Relaxed point defects in Sb2Li3Na3 (P-3m1)

Each is one defect in a periodic cell, named by the atoms that it adds and removes. Nearby atoms may have rearranged, and its site needn't be the most stable one. Unless it was free, the lattice is the bulk crystal's, which may come from another functional.

One interstitial H atom (HLi54Na54Sb36, charge +1), loosely relaxed in r2SCAN+rVV10:
145
Lattice="14.6473 0 0 7.3236 12.6849 0 0 0 18.5433" pbc="T T T"
Li 12.056 1.346 0.688
Li 2.57 1.356 0.696
Li 7.316 1.399 0.732
Li 4.912 5.635 0.725
Li 9.719 5.639 0.722
Li 14.64 6.066 0.689
Li 7.318 9.805 0.71
Li 12.22 9.866 0.724
Li 17.062 9.866 0.725
Li 7.314 12.587 1.786
Li 7.315 4.227 1.906
Li 2.51 4.254 1.93
Li 12.126 4.259 1.895
Li 9.758 8.459 1.898
Li 19.514 8.457 1.891
Li 12.22 12.672 1.918
Li 17.049 12.674 1.915
Sb 14.65 2.864 2.028
Li 14.636 8.539 2.037
Sb 4.887 2.818 2.068
Sb 9.757 2.82 2.063
Sb 7.321 7.055 2.06
Sb 12.219 7.064 2.07
Sb 17.066 7.06 2.072
Sb 9.764 11.29 2.06
Sb 14.641 11.298 2.082
Sb 19.517 11.293 2.055
H 14.616 1.541 3.212
Na 2.533 1.359 3.697
Na 7.309 1.423 3.683
Na 12.097 1.37 3.688
Na 4.907 5.655 3.68
Na 9.74 5.653 3.678
Na 14.642 5.707 3.69
Na 7.307 9.875 3.665
Na 12.181 9.885 3.682
Na 17.097 9.891 3.684
Na 4.891 2.846 5.331
Na 9.754 2.845 5.33
Na 7.327 7.063 5.323
Na 12.191 7.063 5.328
Na 17.103 7.062 5.327
Na 9.744 11.26 5.331
Na 14.645 11.283 5.317
Na 19.546 11.265 5.329
Na 14.647 2.848 5.391
Li 0.004 0.006 6.884
Li 4.887 0.009 6.874
Li 9.769 0.009 6.874
Sb 2.435 1.415 6.865
Sb 7.32 1.412 6.878
Sb 12.206 1.416 6.863
Li 2.451 4.246 6.89
Li 7.328 4.241 6.889
Li 12.205 4.247 6.892
Sb 4.881 5.644 6.879
Sb 9.762 5.644 6.879
Sb 14.644 5.646 6.876
Li 4.888 8.464 6.889
Li 9.768 8.464 6.891
Li 14.652 8.47 6.876
Sb 7.32 9.867 6.878
Sb 12.202 9.87 6.876
Sb 17.086 9.87 6.875
Na 7.323 7.047 8.449
Na 9.766 11.273 8.449
Na 14.647 11.277 8.446
Na 19.527 11.273 8.448
Na 4.889 2.82 8.455
Na 9.758 2.82 8.453
Na 14.648 2.821 8.47
Na 12.205 7.066 8.466
Na 17.09 7.061 8.463
Na 2.444 1.396 10.103
Na 7.318 1.395 10.109
Na 12.197 1.396 10.102
Na 4.879 5.628 10.107
Na 9.759 5.629 10.106
Na 14.642 5.632 10.108
Na 7.319 9.855 10.105
Na 12.205 9.861 10.108
Na 17.08 9.859 10.108
Sb 4.882 2.806 11.672
Sb 9.762 2.806 11.669
Sb 14.646 2.806 11.667
Li 2.434 4.209 11.669
Li 7.315 4.209 11.67
Li 12.196 4.209 11.67
Sb 7.322 7.035 11.668
Sb 12.207 7.034 11.682
Sb 17.084 7.032 11.682
Li 4.872 8.437 11.671
Li 9.757 8.438 11.671
Li 14.638 8.437 11.676
Sb 9.766 11.262 11.666
Sb 14.644 11.262 11.673
Sb 19.526 11.262 11.665
Li 7.315 12.663 11.666
Li 12.2 12.664 11.671
Li 17.076 12.664 11.668
Na 2.444 1.386 13.219
Na 7.321 1.382 13.241
Na 12.197 1.387 13.22
Na 4.877 5.62 13.234
Na 9.764 5.622 13.23
Na 14.646 5.612 13.249
Na 7.32 9.848 13.225
Na 12.208 9.84 13.243
Na 17.079 9.843 13.238
Na 14.653 2.799 14.844
Na 4.893 2.799 14.866
Na 9.75 2.8 14.863
Na 7.325 7.021 14.861
Na 12.211 7.026 14.887
Na 17.088 7.025 14.887
Na 19.516 11.249 14.86
Na 9.785 11.253 14.861
Na 14.648 11.252 14.884
Sb 2.434 1.382 16.469
Sb 7.322 1.395 16.484
Sb 12.209 1.381 16.464
Sb 4.884 5.618 16.479
Sb 9.76 5.619 16.475
Sb 14.645 5.575 16.54
Sb 7.323 9.839 16.463
Sb 12.205 9.842 16.482
Sb 17.087 9.841 16.48
Li 2.458 4.202 16.639
Li 7.328 4.222 16.617
Li 12.197 4.203 16.625
Li 4.894 8.443 16.604
Li 9.763 8.445 16.604
Li 7.329 12.634 16.555
Li 12.212 12.669 16.632
Li 17.092 12.668 16.629
Li 14.652 8.44 16.665
Li 14.639 2.666 17.697
Li 4.913 2.825 17.798
Li 9.736 2.827 17.794
Li 7.323 7.036 17.792
Li 12.142 7.041 17.799
Li 17.153 7.038 17.802
Li 9.757 11.247 17.793
Li 19.538 11.242 17.79
Li 14.648 11.271 17.813

One interstitial H atom (HLi54Na54Sb36, charge -1), relaxed in r2SCAN+rVV10:
145
Lattice="14.6473 0 0 7.3236 12.6849 0 0 0 18.5433" pbc="T T T"
Li 2.44 1.404 0.732
Li 7.323 1.408 0.726
Li 12.206 1.403 0.729
Li 4.885 5.63 0.727
Li 9.762 5.63 0.725
Li 7.323 9.862 0.729
Li 12.208 9.86 0.748
Li 17.086 9.86 0.743
Li 14.647 5.635 0.751
Li 2.434 4.215 1.91
Li 7.317 4.217 1.897
Li 12.199 4.216 1.91
Li 4.876 8.445 1.906
Li 9.757 8.445 1.908
Li 14.64 8.446 1.938
Li 7.316 12.674 1.914
Li 12.198 12.675 1.908
Li 17.081 12.675 1.906
Sb 4.887 2.816 2.055
Sb 9.758 2.816 2.055
Sb 14.646 2.81 2.071
Sb 7.323 7.035 2.054
Sb 12.205 7.043 2.08
Sb 17.087 7.041 2.078
Sb 9.76 11.271 2.069
Sb 14.646 11.271 2.077
Sb 19.53 11.271 2.067
Na 2.452 1.41 3.658
Na 7.321 1.403 3.661
Na 12.188 1.411 3.662
Na 4.881 5.629 3.662
Na 9.764 5.63 3.661
Na 14.647 5.593 3.691
Na 7.321 9.841 3.663
Na 12.172 9.883 3.687
Na 17.114 9.882 3.684
Na 4.889 2.818 5.309
Na 9.766 2.82 5.312
Na 7.33 7.043 5.311
Na 12.214 7.047 5.316
Na 17.087 7.046 5.314
Na 9.692 11.32 5.348
Na 14.649 11.269 5.314
Na 19.599 11.313 5.338
Na 14.651 2.725 5.353
Sb 2.484 1.431 6.834
Sb 12.175 1.426 6.839
Sb 7.325 9.828 6.842
Li 4.881 0.005 6.872
Li 9.783 0.004 6.87
Sb 7.328 1.403 6.876
Li 2.447 4.221 6.873
Li 7.332 4.231 6.885
Li 12.221 4.218 6.88
Sb 4.883 5.64 6.877
Sb 9.77 5.638 6.878
Sb 14.651 5.622 6.888
Li 4.896 8.469 6.872
Li 9.766 8.472 6.881
Li 14.655 8.458 6.881
Sb 12.198 9.871 6.885
Sb 17.098 9.868 6.883
Li 0.01 0.006 7.387
Na 4.867 2.807 8.443
Na 9.788 2.806 8.443
Na 12.214 7.048 8.445
Na 17.09 7.047 8.442
Na 7.326 7.067 8.443
Na 14.65 11.274 8.442
Na 14.662 2.707 8.504
Na 9.683 11.336 8.495
Na 19.606 11.318 8.487
H 0.043 0.048 9.274
Na 2.354 1.358 10.052
Na 7.326 1.411 10.102
Na 12.297 1.361 10.054
Na 4.887 5.636 10.102
Na 9.766 5.636 10.103
Na 14.652 5.611 10.107
Na 12.188 9.878 10.104
Na 17.11 9.875 10.101
Na 7.33 9.954 10.057
Li 0.01 0.005 11.156
Sb 4.882 2.816 11.659
Sb 9.781 2.813 11.66
Sb 14.656 2.864 11.72
Li 2.437 4.215 11.677
Li 7.325 4.225 11.665
Li 12.217 4.216 11.679
Sb 12.211 7.048 11.671
Sb 17.098 7.048 11.67
Sb 7.329 7.061 11.662
Li 4.888 8.465 11.668
Li 9.763 8.465 11.678
Li 14.648 8.454 11.66
Sb 9.806 11.258 11.712
Sb 14.654 11.281 11.669
Sb 19.508 11.259 11.694
Li 12.195 12.682 11.674
Li 17.103 12.68 11.666
Na 2.381 1.373 13.211
Na 7.33 1.414 13.227
Na 12.293 1.363 13.197
Na 4.892 5.637 13.227
Na 9.766 5.636 13.228
Na 14.665 5.651 13.249
Na 12.224 9.871 13.245
Na 17.097 9.869 13.231
Na 7.329 9.962 13.197
Na 4.858 2.804 14.858
Na 9.803 2.8 14.856
Na 14.66 2.847 14.891
Na 7.327 7.089 14.856
Na 12.218 7.054 14.885
Na 17.104 7.057 14.887
Na 9.794 11.272 14.888
Na 14.663 11.282 14.886
Na 19.531 11.276 14.883
Sb 2.45 1.414 16.481
Sb 7.336 1.415 16.469
Sb 12.22 1.413 16.477
Sb 4.894 5.644 16.469
Sb 9.776 5.643 16.468
Sb 14.66 5.651 16.497
Sb 7.335 9.875 16.476
Sb 12.224 9.869 16.495
Sb 17.096 9.87 16.487
Li 0.018 0.012 16.632
Li 4.9 0.011 16.641
Li 9.784 0.01 16.638
Li 2.459 4.24 16.642
Li 7.341 4.24 16.61
Li 12.225 4.239 16.639
Li 4.9 8.47 16.637
Li 9.783 8.469 16.638
Li 14.666 8.469 16.65
Li 4.895 2.825 17.801
Li 9.774 2.825 17.799
Li 14.659 2.823 17.82
Li 7.334 7.05 17.798
Li 12.221 7.055 17.823
Li 17.096 7.054 17.821
Li 9.775 11.282 17.818
Li 14.658 11.278 17.82
Li 19.542 11.282 17.814

One interstitial H atom (HLi54Na54Sb36, atomic moments summing to 0.5 μB), relaxed in r2SCAN+rVV10:
145
Lattice="14.6473 0 0 7.3236 12.6849 0 0 0 18.5433" pbc="T T T"
Li 2.436 1.403 0.726
Li 7.321 1.41 0.721
Li 12.206 1.403 0.726
Li 4.884 5.63 0.722
Li 9.758 5.63 0.72
Li 14.645 5.637 0.747
Li 7.32 9.865 0.725
Li 12.207 9.86 0.747
Li 17.083 9.86 0.744
Li 7.319 4.223 1.894
Li 12.202 4.224 1.904
Li 17.084 4.223 1.905
Li 4.878 8.451 1.901
Li 9.762 8.452 1.903
Li 14.644 8.453 1.938
Li 12.201 12.679 1.903
Li 17.085 12.68 1.9
Li 21.966 12.68 1.915
Sb 4.886 2.817 2.05
Sb 9.76 2.818 2.051
Sb 14.645 2.813 2.071
Sb 7.325 7.04 2.051
Sb 12.207 7.046 2.078
Sb 17.089 7.045 2.077
Sb 9.761 11.273 2.07
Sb 14.648 11.273 2.077
Sb 19.532 11.274 2.07
Na 2.452 1.412 3.649
Na 7.324 1.402 3.653
Na 12.185 1.417 3.655
Na 4.879 5.635 3.654
Na 9.765 5.634 3.651
Na 14.646 5.61 3.679
Na 7.322 9.841 3.655
Na 12.181 9.879 3.68
Na 17.118 9.882 3.684
Na 14.649 2.749 5.33
Na 4.902 2.824 5.293
Na 9.763 2.832 5.298
Na 7.34 7.035 5.295
Na 12.212 7.05 5.313
Na 17.088 7.051 5.312
Na 9.706 11.309 5.328
Na 14.651 11.272 5.313
Na 19.62 11.321 5.326
Sb 2.47 1.422 6.84
Sb 12.172 1.422 6.837
Sb 7.322 9.826 6.836
Sb 7.328 1.406 6.874
Li 2.439 4.216 6.869
Li 7.324 4.226 6.892
Li 12.21 4.214 6.878
Sb 4.884 5.64 6.873
Sb 9.767 5.636 6.876
Sb 14.648 5.618 6.884
Li 4.889 8.462 6.867
Li 9.757 8.461 6.877
Li 14.648 8.454 6.881
Sb 12.191 9.873 6.882
Sb 17.107 9.874 6.881
Li 12.197 12.683 6.868
Li 17.099 12.681 6.865
Li 7.322 12.682 7.385
Na 4.869 2.81 8.447
Na 17.091 7.049 8.444
Na 12.213 7.05 8.447
Na 14.651 11.276 8.444
Na 14.66 2.709 8.502
Na 9.792 2.807 8.453
Na 7.328 7.074 8.45
Na 9.682 11.334 8.493
Na 19.61 11.322 8.493
H 0.032 0.033 9.26
Na 2.353 1.356 10.059
Na 7.324 1.409 10.098
Na 12.297 1.361 10.056
Na 4.883 5.636 10.098
Na 9.764 5.636 10.1
Na 14.646 5.609 10.095
Na 12.183 9.876 10.095
Na 17.109 9.875 10.09
Na 7.327 9.96 10.055
Li 0.014 0.011 11.167
Li 14.654 8.46 11.649
Li 4.88 0.003 11.675
Li 9.783 0.004 11.671
Sb 4.87 2.811 11.66
Sb 9.784 2.813 11.663
Sb 14.658 2.862 11.722
Li 2.442 4.225 11.676
Li 7.328 4.23 11.663
Li 12.223 4.227 11.678
Sb 12.212 7.049 11.671
Sb 17.096 7.048 11.67
Sb 7.328 7.064 11.663
Li 4.893 8.47 11.672
Li 9.771 8.471 11.677
Sb 9.806 11.263 11.715
Sb 14.652 11.281 11.669
Sb 19.51 11.264 11.697
Na 2.379 1.372 13.217
Na 7.323 1.413 13.231
Na 12.276 1.375 13.217
Na 4.886 5.633 13.231
Na 9.763 5.635 13.232
Na 7.328 9.941 13.215
Na 17.085 9.862 13.245
Na 14.663 5.654 13.255
Na 12.227 9.863 13.253
Na 4.852 2.801 14.858
Na 9.793 2.804 14.863
Na 14.659 2.845 14.899
Na 7.326 7.078 14.864
Na 12.214 7.051 14.891
Na 17.102 7.054 14.893
Na 9.792 11.274 14.897
Na 14.659 11.284 14.892
Na 19.528 11.276 14.895
Sb 2.445 1.411 16.478
Sb 7.329 1.413 16.467
Sb 12.214 1.413 16.477
Sb 4.889 5.64 16.468
Sb 9.77 5.64 16.467
Sb 14.656 5.646 16.497
Sb 7.331 9.872 16.476
Sb 12.218 9.869 16.497
Sb 17.094 9.869 16.492
Li 0.01 0.006 16.63
Li 4.893 0.006 16.645
Li 9.776 0.006 16.641
Li 2.452 4.234 16.646
Li 7.332 4.233 16.608
Li 12.216 4.234 16.642
Li 4.893 8.463 16.641
Li 9.775 8.462 16.64
Li 14.659 8.463 16.651
Li 4.893 2.825 17.799
Li 9.771 2.826 17.8
Li 14.656 2.821 17.823
Li 7.332 7.049 17.8
Li 12.22 7.056 17.825
Li 17.093 7.055 17.824
Li 9.771 11.283 17.822
Li 14.656 11.276 17.824
Li 19.541 11.283 17.82
